Relaxed crystal structures

NaCaBN2 (I-4m2), relaxed in r2SCAN:
{"group": "I-4m2", "cell": {"a": 4.46, "c": 8.872}, "sites": [["Na", "2a", 0, 0, 0], ["Ca", "2b", 0, 0, 0.5], ["B", "2c", 0, 0.5, 0.25], ["N", "4f", 0, 0.5, 0.0986]]}
